Relaxed structures from a DFT study of Pt on Al's site in AlN (P63mc)

They can include metastable forms and reference structures, such as a clean host or a free molecule. Learned potentials proposed many of the starting structures, and made any amorphous part.

A periodic cell (Al149N150Pt, charge -1, net moment 2 μB), relaxed in DD-r2SCAN (23.6% exact exchange):
300
Lattice="15.468 0 0 -7.734 13.3956 0 0 0 14.8518" pbc="T T T"
Al 3.091 1.779 0.001
Al 6.191 1.786 0.002
Al 9.277 1.786 0.001
Al 12.378 1.782 0.001
Al -1.569 4.515 0.006
Al 1.565 4.515 0.005
Al 7.733 4.464 0.001
Al 6.189 7.139 0.002
Al 9.277 7.139 0.002
Al -3.11 7.163 0.005
Al 3.108 7.163 0.005
Al -4.641 9.814 0.004
Al -1.55 9.827 -0.001
Al 1.549 9.827 -0.001
Al 4.641 9.816 0.004
Al 7.733 9.812 0.001
Al -6.187 12.472 0.011
Al 0 12.505 -0.001
Al 6.189 12.476 0.01
N 3.096 1.783 1.897
N 6.189 1.786 1.894
N 9.278 1.787 1.894
N 12.372 1.784 1.897
N -1.553 4.48 1.901
N 1.551 4.479 1.9
N 4.639 4.464 1.892
N 7.733 4.464 1.893
N 10.827 4.464 1.893
N -0.001 7.149 1.892
N 6.188 7.14 1.894
N 9.278 7.14 1.894
N -3.101 7.15 1.898
N 3.099 7.15 1.898
N -4.642 9.816 1.897
N -1.549 9.825 1.893
N 1.548 9.825 1.893
N 4.641 9.817 1.897
N 7.733 9.817 1.895
N -6.185 12.486 1.904
N -3.095 12.501 1.893
N 0 12.503 1.892
N 3.094 12.501 1.892
N 6.184 12.488 1.904
N 0 1.778 2.131
Al 1.553 0.879 2.492
Al 4.639 0.893 2.473
Al 7.734 0.893 2.476
Al 10.828 0.893 2.473
Al 13.914 0.88 2.492
Al -0.001 3.582 2.489
Al 3.085 3.568 2.475
Al 6.185 3.571 2.475
Al 9.281 3.571 2.475
Al 12.38 3.569 2.475
Al 4.64 6.249 2.476
Al 7.733 6.248 2.477
Al 10.827 6.249 2.476
Al -1.549 6.259 2.477
Al 1.547 6.259 2.477
Al -3.095 8.932 2.479
Al -0.001 8.933 2.472
Al 3.094 8.932 2.479
Al 6.187 8.927 2.477
Al 9.279 8.927 2.477
Al -4.64 11.604 2.478
Al -1.548 11.611 2.473
Al 1.547 11.611 2.473
Al 4.639 11.605 2.477
Al 7.733 11.608 2.482
N 1.568 0.878 4.394
N 4.646 0.892 4.367
N 7.733 0.892 4.368
N 10.821 0.892 4.367
N 13.899 0.879 4.394
N -0.001 3.598 4.392
N 3.093 3.572 4.37
N 6.187 3.572 4.367
N 9.279 3.572 4.367
N 12.373 3.572 4.37
N 7.733 6.249 4.368
N -1.55 6.26 4.37
N 1.548 6.26 4.37
N 4.641 6.251 4.368
N 10.826 6.251 4.368
N -3.093 8.932 4.37
N -0.001 8.934 4.366
N 3.092 8.932 4.37
N 6.186 8.927 4.369
N 9.28 8.927 4.369
N -4.636 11.603 4.371
N -1.546 11.61 4.366
N 1.545 11.61 4.366
N 4.635 11.603 4.37
N 7.733 11.604 4.376
Al 0 1.786 4.913
Al 6.188 1.785 4.95
Al 9.279 1.785 4.95
Al 4.639 4.464 4.948
Al 10.827 4.464 4.949
Al -0.001 7.148 4.949
Al -3.093 12.502 4.949
Al 3.092 12.502 4.949
Al 3.098 1.784 4.955
Al 12.369 1.784 4.955
Al -1.549 4.472 4.954
Al 1.548 4.472 4.954
Al 7.733 4.464 4.951
Al -3.096 7.147 4.95
Al 3.094 7.147 4.95
Al 6.187 7.142 4.952
Al 9.28 7.142 4.952
Al -4.641 9.821 4.952
Al -1.547 9.825 4.951
Al 1.546 9.825 4.951
Al 4.639 9.821 4.952
Al 7.733 9.82 4.951
Al -6.184 12.496 4.957
Al -0.001 12.502 4.95
Al 6.183 12.497 4.957
N -0.001 1.787 6.824
N 3.099 1.787 6.844
N 6.188 1.786 6.841
N 9.278 1.786 6.841
N 12.368 1.787 6.844
N -1.553 4.471 6.844
N 1.551 4.471 6.844
N 4.644 4.467 6.838
N 7.733 4.465 6.842
N 10.823 4.467 6.838
N -3.097 7.147 6.841
N -0.001 7.149 6.839
N 3.096 7.147 6.84
N 6.187 7.143 6.842
N 9.279 7.143 6.842
N -4.641 9.821 6.842
N -1.547 9.825 6.842
N 1.546 9.825 6.842
N 4.64 9.821 6.842
N 7.733 9.817 6.84
N -6.186 12.496 6.846
N -3.092 12.502 6.84
N -0.001 12.502 6.842
N 3.091 12.502 6.84
N 6.185 12.496 6.846
Al 1.543 0.895 7.413
Al 4.641 0.892 7.426
Al 7.733 0.893 7.427
Al 10.825 0.892 7.426
Al 13.924 0.895 7.413
Al -0.001 3.57 7.411
Al 3.096 3.573 7.421
Al 6.186 3.572 7.426
Al 9.28 3.572 7.426
Al 12.37 3.573 7.42
Al 7.733 6.25 7.427
Al -1.548 6.256 7.422
Al 1.546 6.256 7.422
Al 4.64 6.251 7.425
Al 10.827 6.251 7.425
Al -3.094 8.931 7.426
Al -0.001 8.932 7.428
Al 3.093 8.931 7.426
Al 6.186 8.929 7.426
Al 9.28 8.929 7.426
Al -4.639 11.608 7.425
Al -1.548 11.61 7.428
Al 1.546 11.61 7.428
Al 4.638 11.608 7.425
Al 7.733 11.604 7.421
N 1.545 0.893 9.306
N 4.643 0.891 9.313
N 7.733 0.893 9.317
N 10.824 0.891 9.313
N 13.922 0.894 9.306
N -0.001 3.576 9.304
N 3.099 3.574 9.304
N 6.187 3.572 9.316
N 9.279 3.572 9.316
N 12.367 3.574 9.304
N 7.733 6.25 9.317
N -1.548 6.261 9.308
N 1.546 6.26 9.308
N 4.64 6.251 9.315
N 10.826 6.251 9.315
N -3.094 8.932 9.316
N -0.001 8.933 9.319
N 3.093 8.932 9.316
N 6.186 8.928 9.316
N 9.28 8.928 9.315
N -4.637 11.607 9.311
N -1.547 11.611 9.319
N 1.546 11.611 9.319
N 4.636 11.607 9.311
N 7.733 11.602 9.304
Al 0 1.789 9.897
Al 3.093 1.788 9.891
Al 6.186 1.785 9.903
Al 9.281 1.785 9.903
Al 12.374 1.788 9.891
Al -1.554 4.47 9.882
Al 1.552 4.47 9.883
Al 4.639 4.465 9.901
Al 7.733 4.464 9.902
Al 10.827 4.465 9.901
Al -3.095 7.146 9.901
Al -0.001 7.145 9.904
Al 3.093 7.146 9.901
Al 6.186 7.143 9.902
Al 9.28 7.143 9.902
Al -4.642 9.824 9.902
Al -1.548 9.825 9.904
Al 1.547 9.825 9.904
Al 4.64 9.824 9.902
Al 7.733 9.822 9.901
Al -6.19 12.499 9.887
Al -3.097 12.503 9.905
Al -0.001 12.503 9.904
Al 3.095 12.503 9.905
Al 6.189 12.499 9.888
N 0 1.797 11.792
N 3.099 1.792 11.772
N 6.188 1.786 11.791
N 9.279 1.786 11.791
N 12.368 1.792 11.772
N -1.568 4.481 11.756
N 1.566 4.481 11.757
N 4.643 4.466 11.791
N 7.733 4.464 11.792
N 10.823 4.467 11.79
N -3.1 7.15 11.788
N -0.001 7.146 11.795
N 3.098 7.15 11.788
N 6.187 7.142 11.792
N 9.279 7.142 11.792
N -4.643 9.821 11.789
N -1.548 9.825 11.794
N 1.547 9.825 11.794
N 4.642 9.822 11.789
N 7.733 9.815 11.79
N -6.191 12.486 11.764
N -3.098 12.503 11.795
N -0.001 12.503 11.794
N 3.097 12.504 11.795
N 6.19 12.487 11.765
Al -0.002 3.618 12.346
Al 1.556 0.878 12.368
Al 4.634 0.897 12.382
Al 7.734 0.894 12.379
Al 10.833 0.897 12.382
Al 13.912 0.88 12.367
Al 3.088 3.572 12.37
Al 6.185 3.571 12.377
Al 9.281 3.571 12.377
Al 12.378 3.573 12.37
Al 7.733 6.249 12.377
Al -1.553 6.254 12.383
Al 1.551 6.254 12.383
Al 4.639 6.251 12.377
Al 10.827 6.251 12.377
Al -3.097 8.932 12.378
Al -0.001 8.932 12.381
Al 3.096 8.933 12.378
Al 6.186 8.928 12.377
Al 9.28 8.928 12.377
Al -4.649 11.609 12.383
Al -1.55 11.612 12.381
Al 1.549 11.612 12.381
Al 4.648 11.609 12.383
Al 7.734 11.607 12.372
N 1.714 0.753 14.203
N 13.759 0.76 14.203
N -0.004 3.925 14.16
N 4.661 0.897 14.27
N 7.734 0.895 14.269
N 10.808 0.898 14.27
N 3.094 3.577 14.263
N 6.189 3.573 14.269
N 9.277 3.573 14.269
N 12.371 3.579 14.263
N 7.733 6.247 14.268
N -1.581 6.306 14.27
N 1.578 6.306 14.27
N 4.645 6.252 14.269
N 10.821 6.252 14.27
N -3.098 8.938 14.268
N 0 8.941 14.27
N 3.097 8.939 14.268
N 6.187 8.92 14.27
N 9.28 8.92 14.27
N -4.63 11.576 14.271
N -1.547 11.612 14.27
N 1.547 11.613 14.27
N 4.631 11.579 14.271
N 7.734 11.584 14.264
Pt 0.006 1.922 14.821
Al 4.638 4.463 14.85
Al 10.827 4.463 14.85
Al -0.001 7.148 14.845
Al -3.103 12.504 14.848
Al 3.103 12.505 14.848

A periodic cell (Al149N150Pt, charge +1, net moment 2 μB), relaxed in r2SCAN:
300
Lattice="15.5355 0 0 -7.7677 13.4541 0 0 0 14.9367" pbc="T T T"
Al 0.013 1.802 0.001
Al 3.106 1.797 0.001
Al 6.2 1.802 0.001
Al 9.271 1.844 0.02
Al 12.478 1.844 0.02
Al -1.544 4.498 0.003
Al 1.556 4.483 0.001
Al 4.657 4.483 0.001
Al 7.757 4.498 0.003
Al 10.874 4.494 0.001
Al -3.109 7.176 0
Al -0.007 7.16 0.003
Al 3.106 7.16 0.001
Al 6.219 7.16 0.003
Al 9.322 7.176 0
Al 1.535 9.798 0.02
Al 4.678 9.798 0.02
Al -4.661 9.865 0
Al -1.562 9.862 0.001
Al 7.775 9.862 0.001
Al -6.199 12.56 0.003
Al -3.124 12.56 0.003
Al -0.069 12.576 0.02
Al 6.282 12.576 0.02
N 0.001 1.795 1.901
N 3.106 1.795 1.9
N 6.212 1.795 1.901
N 9.311 1.802 1.906
N 12.437 1.802 1.906
N -1.551 4.487 1.903
N 1.554 4.484 1.9
N 4.659 4.484 1.9
N 7.764 4.487 1.903
N 10.874 4.484 1.902
N -3.107 7.175 1.9
N -0.001 7.172 1.903
N 3.106 7.174 1.901
N 6.214 7.172 1.903
N 9.32 7.175 1.9
N -4.661 9.867 1.9
N -1.554 9.867 1.902
N 1.551 9.855 1.906
N 4.662 9.855 1.906
N 7.767 9.867 1.902
N -6.212 12.559 1.903
N -3.111 12.559 1.903
N -0.012 12.562 1.906
N 3.106 12.557 1.889
N 6.225 12.562 1.906
Al 1.556 0.899 2.493
Al 4.657 0.899 2.493
Al 7.759 0.902 2.503
Al 10.874 0.94 2.485
Al 13.99 0.902 2.503
Al 0.002 3.59 2.493
Al 3.106 3.588 2.492
Al 6.211 3.59 2.493
Al 9.317 3.601 2.499
Al 12.431 3.601 2.499
Al -1.555 6.279 2.494
Al 1.553 6.275 2.493
Al 4.66 6.275 2.493
Al 7.768 6.279 2.494
Al 10.874 6.281 2.491
Al -3.11 8.968 2.491
Al -0.01 8.96 2.499
Al 3.106 8.96 2.503
Al 6.223 8.96 2.499
Al 9.323 8.968 2.491
Al 1.515 11.639 2.485
Al 4.698 11.639 2.485
Al -4.661 11.659 2.494
Al -1.567 11.657 2.499
Al 7.78 11.657 2.499
N 1.553 0.897 4.391
N 4.66 0.897 4.391
N 7.767 0.897 4.397
N 10.874 0.889 4.377
N 13.981 0.897 4.397
N -0.001 3.588 4.391
N 3.106 3.588 4.39
N 6.214 3.588 4.391
N 9.321 3.587 4.395
N 12.427 3.587 4.395
N -1.554 6.279 4.392
N 1.553 6.279 4.391
N 4.66 6.279 4.391
N 7.767 6.279 4.392
N 10.874 6.279 4.39
N -3.108 8.97 4.39
N 0 8.971 4.395
N 3.106 8.97 4.397
N 6.213 8.971 4.395
N 9.321 8.97 4.39
N -4.661 11.66 4.392
N -1.553 11.66 4.395
N 1.56 11.665 4.377
N 4.653 11.665 4.377
N 7.766 11.66 4.395
Al 0.003 1.796 4.983
Al 3.106 1.795 4.981
Al 6.21 1.796 4.983
Al 9.319 1.795 4.984
Al 12.429 1.795 4.984
Al -1.552 4.486 4.982
Al 1.554 4.484 4.981
Al 4.659 4.484 4.981
Al 7.765 4.486 4.982
Al 10.874 4.488 4.983
Al -3.108 7.176 4.981
Al -0.001 7.174 4.982
Al 3.106 7.171 4.983
Al 6.213 7.174 4.982
Al 9.321 7.176 4.981
Al -4.661 9.866 4.981
Al -1.557 9.865 4.983
Al 1.553 9.865 4.984
Al 4.66 9.865 4.984
Al 7.77 9.865 4.983
Al -6.213 12.558 4.982
Al -3.109 12.558 4.982
Al -0.002 12.558 4.984
Al 3.106 12.557 4.991
Al 6.215 12.558 4.984
N -0.001 1.794 6.88
N 3.106 1.794 6.88
N 6.214 1.794 6.88
N 9.326 1.791 6.885
N 12.423 1.791 6.885
N -1.554 4.484 6.88
N 1.553 4.485 6.88
N 4.66 4.485 6.88
N 7.767 4.484 6.88
N 10.874 4.486 6.88
N -3.108 7.176 6.88
N 0 7.176 6.88
N 3.106 7.176 6.88
N 6.213 7.176 6.88
N 9.321 7.176 6.88
N -4.661 9.866 6.88
N -1.555 9.866 6.88
N 1.553 9.872 6.885
N 4.66 9.872 6.885
N 7.768 9.866 6.88
N -6.215 12.558 6.88
N -3.107 12.558 6.88
N 0.004 12.554 6.885
N 3.106 12.557 6.89
N 6.208 12.554 6.885
Al 1.554 0.898 7.469
Al 4.659 0.898 7.469
Al 7.765 0.898 7.467
Al 10.874 0.896 7.483
Al 13.984 0.898 7.467
Al 0 3.589 7.469
Al 3.106 3.588 7.469
Al 6.212 3.589 7.469
Al 9.321 3.591 7.467
Al 12.427 3.591 7.467
Al -1.555 6.279 7.468
Al 1.553 6.277 7.469
Al 4.66 6.277 7.469
Al 7.768 6.279 7.468
Al 10.874 6.28 7.47
Al -3.109 8.969 7.47
Al -0.004 8.968 7.467
Al 3.106 8.967 7.467
Al 6.217 8.968 7.467
Al 9.322 8.969 7.47
Al -4.661 11.659 7.468
Al -1.557 11.658 7.467
Al 1.554 11.661 7.483
Al 4.659 11.661 7.483
Al 7.77 11.658 7.467
N 1.554 0.897 9.368
N 4.659 0.897 9.368
N 7.764 0.899 9.366
N 10.874 0.89 9.398
N 13.984 0.899 9.366
N 0 3.588 9.368
N 3.106 3.588 9.368
N 6.213 3.588 9.368
N 9.321 3.59 9.367
N 12.427 3.59 9.367
N -1.555 6.279 9.367
N 1.553 6.278 9.368
N 4.66 6.278 9.368
N 7.768 6.279 9.367
N 10.874 6.279 9.369
N -3.108 8.969 9.369
N -0.003 8.969 9.367
N 3.106 8.966 9.366
N 6.215 8.969 9.367
N 9.321 8.969 9.369
N -4.661 11.659 9.367
N -1.556 11.659 9.367
N 1.559 11.664 9.398
N 4.654 11.664 9.398
N 7.769 11.659 9.367
Al 0.004 1.797 9.956
Al 3.106 1.795 9.957
Al 6.209 1.797 9.956
Al 9.31 1.802 9.952
Al 12.439 1.802 9.952
Al -1.552 4.487 9.954
Al 1.554 4.484 9.957
Al 4.659 4.484 9.957
Al 7.765 4.487 9.954
Al 10.874 4.488 9.957
Al -3.108 7.176 9.957
Al -0.002 7.172 9.954
Al 3.106 7.17 9.956
Al 6.215 7.172 9.954
Al 9.321 7.176 9.957
Al -4.661 9.866 9.957
Al -1.557 9.865 9.957
Al 1.551 9.853 9.952
Al 4.662 9.853 9.952
Al 7.769 9.865 9.957
Al -6.212 12.558 9.954
Al -3.111 12.558 9.954
Al -0.014 12.562 9.952
Al 3.106 12.557 9.98
Al 6.226 12.562 9.952
N 9.307 1.804 11.85
N 12.441 1.804 11.85
N 1.551 9.85 11.85
N 4.662 9.85 11.85
N -0.016 12.564 11.85
N 6.229 12.564 11.85
N 0.003 1.796 11.858
N 3.106 1.795 11.857
N 6.21 1.796 11.858
N -1.55 4.487 11.854
N 1.554 4.484 11.857
N 4.659 4.484 11.857
N 7.763 4.487 11.854
N 10.874 4.485 11.859
N -3.108 7.175 11.857
N -0.001 7.171 11.854
N 3.106 7.171 11.858
N 6.214 7.171 11.854
N 9.32 7.175 11.857
N -4.661 9.867 11.857
N -1.554 9.867 11.859
N 7.767 9.867 11.859
N -6.211 12.56 11.854
N -3.112 12.56 11.854
N 3.106 12.557 11.98
Al 1.557 0.898 12.445
Al 4.656 0.898 12.445
Al 7.758 0.902 12.444
Al 13.99 0.902 12.444
Al 10.874 0.959 12.413
Al 0.002 3.591 12.445
Al 3.106 3.588 12.445
Al 6.211 3.591 12.445
Al 9.314 3.602 12.445
Al 12.435 3.602 12.445
Al -1.555 6.279 12.444
Al 1.552 6.275 12.445
Al 4.661 6.275 12.445
Al 7.768 6.279 12.444
Al 10.874 6.282 12.447
Al -3.11 8.968 12.447
Al -0.009 8.956 12.445
Al 3.106 8.959 12.444
Al 6.222 8.956 12.445
Al 9.323 8.968 12.447
Al 1.5 11.63 12.413
Al 4.713 11.63 12.413
Al -4.661 11.66 12.444
Al -1.57 11.659 12.445
Al 7.783 11.659 12.445
N 1.556 0.897 14.347
N 4.657 0.897 14.347
N 7.761 0.9 14.348
N 13.987 0.9 14.348
N 10.874 1.109 14.314
N 0.001 3.59 14.347
N 3.106 3.588 14.347
N 6.212 3.59 14.347
N 9.308 3.614 14.346
N 12.44 3.614 14.346
N -1.556 6.28 14.345
N 1.552 6.276 14.347
N 4.661 6.276 14.347
N 7.769 6.28 14.345
N 10.874 6.282 14.347
N -0.017 8.946 14.346
N 6.23 8.946 14.346
N -3.111 8.968 14.347
N 3.106 8.963 14.348
N 9.323 8.968 14.347
N 1.369 11.554 14.314
N 4.843 11.554 14.314
N -4.661 11.658 14.345
N -1.583 11.658 14.346
N 7.796 11.658 14.346
Pt 3.106 12.557 14.789

A periodic cell (Al149N150Pt, net moment 3 μB), relaxed in r2SCAN:
300
Lattice="15.5355 0 0 -7.7677 13.4541 0 0 0 14.9367" pbc="T T T"
Al 0.004 1.797 0
Al 3.106 1.796 0.001
Al 6.209 1.797 0
Al 9.297 1.821 0.009
Al 12.451 1.821 0.009
Al -1.548 4.492 0.002
Al 1.555 4.484 0.001
Al 4.658 4.484 0.001
Al 7.76 4.492 0.002
Al -3.108 7.176 0
Al -0.004 7.166 0.002
Al 3.106 7.17 0
Al 6.217 7.166 0.002
Al 9.321 7.176 0
Al 1.541 9.832 0.009
Al 4.672 9.832 0.009
Al -4.661 9.866 0
Al -6.205 12.559 0.002
Al -3.118 12.559 0.002
Al -0.036 12.564 0.009
Pt 3.106 12.557 0.033
Al 6.249 12.564 0.009
N -0.002 1.793 1.902
N 3.106 1.795 1.901
N 6.215 1.793 1.902
N 9.32 1.798 1.907
N 12.428 1.798 1.907
N -1.552 4.486 1.902
N 1.554 4.484 1.901
N 4.659 4.484 1.901
N 7.764 4.486 1.902
N 10.874 4.485 1.901
N -3.107 7.175 1.901
N -0.001 7.173 1.902
N 3.106 7.177 1.902
N 6.213 7.173 1.902
N 9.32 7.175 1.901
N -4.661 9.867 1.901
N -1.555 9.866 1.901
N 1.55 9.864 1.907
N 4.663 9.864 1.907
N 7.767 9.866 1.901
N -6.212 12.559 1.902
N -3.11 12.559 1.902
N -0.004 12.556 1.907
N 6.217 12.556 1.907
N 3.106 12.557 2.139
Al 1.553 0.898 2.491
Al 4.659 0.898 2.491
Al 7.768 0.896 2.498
Al 10.874 0.928 2.532
Al 13.98 0.896 2.498
Al 0 3.588 2.491
Al 3.106 3.588 2.491
Al 6.212 3.588 2.491
Al 9.319 3.594 2.493
Al 12.43 3.594 2.493
Al -1.555 6.279 2.492
Al 1.553 6.278 2.491
Al 4.659 6.278 2.491
Al 7.767 6.279 2.492
Al 10.874 6.28 2.489
Al -3.109 8.969 2.489
Al -0.005 8.965 2.493
Al 3.106 8.971 2.498
Al 6.218 8.965 2.493
Al 9.321 8.969 2.489
Al 1.526 11.645 2.532
Al 4.687 11.645 2.532
Al -4.661 11.66 2.492
Al -1.561 11.659 2.493
Al 7.773 11.659 2.493
N 1.554 0.897 4.39
N 4.659 0.897 4.39
N 7.767 0.897 4.397
N 10.874 0.916 4.425
N 13.981 0.897 4.397
N 0 3.588 4.39
N 3.106 3.588 4.39
N 6.213 3.588 4.39
N 9.319 3.592 4.393
N 12.429 3.592 4.393
N -1.555 6.279 4.391
N 1.553 6.278 4.39
N 4.66 6.278 4.39
N 7.768 6.279 4.391
N 10.874 6.28 4.389
N -3.109 8.969 4.389
N -0.003 8.966 4.393
N 3.106 8.969 4.397
N 6.216 8.966 4.393
N 9.321 8.969 4.389
N -4.661 11.66 4.391
N -1.558 11.66 4.393
N 1.536 11.651 4.425
N 4.677 11.651 4.425
N 7.771 11.66 4.393
Al 0.002 1.795 4.98
Al 3.106 1.795 4.98
Al 6.211 1.795 4.98
Al 9.315 1.801 4.993
Al 12.433 1.801 4.993
Al -1.552 4.487 4.981
Al 1.553 4.484 4.98
Al 4.659 4.484 4.98
Al 7.765 4.487 4.981
Al 10.874 4.487 4.98
Al -3.108 7.176 4.98
Al -0.002 7.173 4.981
Al 3.106 7.173 4.98
Al 6.214 7.173 4.981
Al 9.321 7.176 4.98
Al -4.661 9.866 4.98
Al -1.556 9.865 4.98
Al 1.549 9.858 4.993
Al 4.664 9.858 4.993
Al 7.769 9.865 4.98
Al -6.212 12.558 4.981
Al -3.11 12.558 4.981
Al -0.01 12.558 4.993
Al 3.106 12.557 4.973
Al 6.223 12.558 4.993
N 0.003 1.796 6.878
N 3.106 1.795 6.879
N 6.21 1.796 6.878
N 9.316 1.798 6.889
N 12.432 1.798 6.888
N -1.553 4.486 6.879
N 1.553 4.484 6.879
N 4.659 4.484 6.879
N 7.765 4.486 6.879
N 10.874 4.487 6.879
N -3.108 7.176 6.88
N -0.001 7.174 6.879
N 3.106 7.172 6.878
N 6.214 7.174 6.879
N 9.321 7.176 6.88
N -4.661 9.866 6.88
N -1.556 9.865 6.879
N 1.551 9.861 6.888
N 4.661 9.861 6.888
N 7.769 9.865 6.879
N -6.213 12.558 6.879
N -3.11 12.558 6.879
N -0.006 12.559 6.889
N 3.106 12.557 6.88
N 6.219 12.559 6.888
Al 1.554 0.897 7.469
Al 4.659 0.897 7.469
Al 7.762 0.9 7.469
Al 10.874 0.898 7.465
Al 13.986 0.9 7.469
Al 0 3.589 7.469
Al 3.106 3.588 7.469
Al 6.212 3.589 7.469
Al 9.32 3.593 7.47
Al 12.428 3.593 7.47
Al -1.555 6.279 7.469
Al 1.553 6.277 7.469
Al 4.66 6.277 7.469
Al 7.767 6.279 7.469
Al 10.874 6.28 7.47
Al -3.109 8.969 7.47
Al -0.005 8.966 7.47
Al 3.106 8.964 7.469
Al 6.217 8.966 7.47
Al 9.321 8.969 7.47
Al -4.661 11.66 7.469
Al -1.559 11.658 7.47
Al 1.552 11.66 7.465
Al 4.661 11.66 7.465
Al 7.772 11.658 7.47
N 1.554 0.897 9.368
N 4.659 0.897 9.368
N 7.762 0.9 9.363
N 10.874 0.899 9.367
N 13.987 0.9 9.363
N 0 3.589 9.368
N 3.106 3.588 9.369
N 6.213 3.589 9.368
N 9.32 3.594 9.366
N 12.428 3.594 9.366
N -1.555 6.279 9.368
N 1.552 6.278 9.368
N 4.66 6.278 9.368
N 7.768 6.279 9.368
N 10.874 6.28 9.37
N -3.109 8.969 9.37
N -0.006 8.966 9.366
N 3.106 8.963 9.363
N 6.218 8.966 9.366
N 9.321 8.969 9.37
N -4.661 11.66 9.368
N -1.56 11.658 9.366
N 1.551 11.659 9.367
N 4.662 11.659 9.367
N 7.772 11.658 9.366
Al 9.315 1.799 9.945
Al 12.434 1.799 9.945
Al 1.552 9.859 9.945
Al 4.661 9.859 9.945
Al -0.008 12.56 9.945
Al 3.106 12.557 9.945
Al 6.22 12.56 9.945
Al 0.002 1.795 9.958
Al 3.106 1.794 9.958
Al 6.211 1.795 9.958
Al -1.553 4.486 9.958
Al 1.553 4.485 9.958
Al 4.66 4.485 9.958
Al 7.766 4.486 9.958
Al 10.874 4.486 9.959
Al -3.108 7.176 9.959
Al -0.001 7.174 9.958
Al 3.106 7.173 9.958
Al 6.214 7.174 9.958
Al 9.321 7.176 9.959
Al -4.661 9.866 9.959
Al -1.556 9.866 9.959
Al 7.768 9.866 9.959
Al -6.213 12.557 9.958
Al -3.11 12.557 9.958
N 9.309 1.801 11.838
N 12.439 1.801 11.838
N 1.553 9.853 11.838
N 4.66 9.853 11.838
N -0.012 12.564 11.838
N 6.225 12.564 11.838
N 0.003 1.796 11.858
N 3.106 1.795 11.858
N 6.21 1.796 11.858
N -1.552 4.486 11.857
N 1.554 4.484 11.858
N 4.659 4.484 11.858
N 7.764 4.486 11.857
N 10.874 4.484 11.86
N -3.108 7.176 11.859
N -0.001 7.173 11.857
N 3.106 7.172 11.858
N 6.214 7.173 11.857
N 9.321 7.176 11.859
N -4.661 9.866 11.859
N -1.554 9.867 11.86
N 7.766 9.867 11.86
N -6.212 12.559 11.857
N -3.111 12.559 11.857
N 3.106 12.557 11.855
Al 1.554 0.897 12.447
Al 4.659 0.897 12.447
Al 7.766 0.898 12.44
Al 10.874 0.917 12.404
Al 13.983 0.898 12.44
Al 0 3.589 12.447
Al 3.106 3.588 12.447
Al 6.213 3.589 12.447
Al 9.317 3.589 12.446
Al 12.431 3.589 12.446
Al -1.554 6.279 12.447
Al 1.552 6.277 12.447
Al 4.66 6.277 12.447
Al 7.767 6.279 12.447
Al 10.874 6.279 12.449
Al -3.108 8.969 12.449
Al 0 8.966 12.446
Al 3.106 8.968 12.44
Al 6.213 8.966 12.446
Al 9.321 8.969 12.449
Al -4.661 11.66 12.447
Al -1.557 11.662 12.446
Al 1.536 11.65 12.404
Al 4.677 11.65 12.404
Al 7.77 11.662 12.446
N 1.555 0.898 14.348
N 4.657 0.898 14.348
N 7.763 0.9 14.345
N 13.985 0.9 14.345
N 10.874 1.088 14.274
N 0.002 3.589 14.348
N 3.106 3.588 14.348
N 6.211 3.589 14.348
N 9.308 3.608 14.347
N 12.44 3.608 14.347
N -1.555 6.279 14.347
N 1.553 6.276 14.348
N 4.66 6.276 14.348
N 7.768 6.279 14.347
N 10.874 6.281 14.348
N -0.012 8.949 14.347
N 6.225 8.949 14.347
N -3.11 8.968 14.348
N 3.106 8.965 14.345
N 9.322 8.968 14.348
N 1.388 11.565 14.274
N 4.825 11.565 14.274
N -4.661 11.659 14.347
N -1.578 11.661 14.347
N 7.791 11.661 14.347
Al 10.874 4.487 14.935
Al -1.556 9.865 14.935
Al 7.769 9.865 14.935
